Relaxed crystal structures

InAl7N8 (Cm), relaxed in r2SCAN+rVV10:
{"group": "Cm", "cell": {"a": 10.157, "b": 6.306, "c": 7.453, "beta": 132.77}, "sites": [["In", "2a", 0, 0, 0], ["Al", "2a", 0.0872, 0, 0.6678], ["Al", "2a", 0.5007, 0, 0.0077], ["Al", "2a", 0.5766, 0, 0.6678], ["Al", "4b", 0.2497, 0.2528, 0.504], ["Al", "4b", 0.3372, 0.2499, 0.1754], ["N", "2a", 0.2086, 0, 0.0023], ["N", "2a", 0.277, 0, 0.6697], ["N", "2a", 0.6918, 0, 0.006], ["N", "2a", 0.7504, 0, 0.6438], ["N", "4b", 0.0272, 0.2674, 0.1859], ["N", "4b", 0.4389, 0.2529, 0.5056]]}

CuHg2InS4 (I-4), relaxed in r2SCAN+rVV10:
{"group": "I-4", "cell": {"a": 5.733, "c": 11.27}, "sites": [["Hg", "2a", 0, 0, 0], ["In", "2b", 0, 0, 0.5], ["Hg", "2c", 0, 0.5, 0.25], ["Cu", "2d", 0, 0.5, 0.75], ["S", "8g", 0.2774, 0.2352, 0.1324]]}

AgCdInS3 (Cc), relaxed in r2SCAN+rVV10:
{"group": "Cc", "cell": {"a": 12.322, "b": 7.131, "c": 6.713, "beta": 89.8}, "sites": [["Ag", "4a", 0.167, 0.3347, 0], ["Cd", "4a", 0.8334, 0.3344, -0.0011], ["In", "4a", 0.5052, 0.3301, -0.011], ["S", "4a", 0.1675, 0.3301, 0.3761], ["S", "4a", 0.8394, 0.3298, 0.3764], ["S", "4a", 0.501, 0.3405, 0.3627]]}
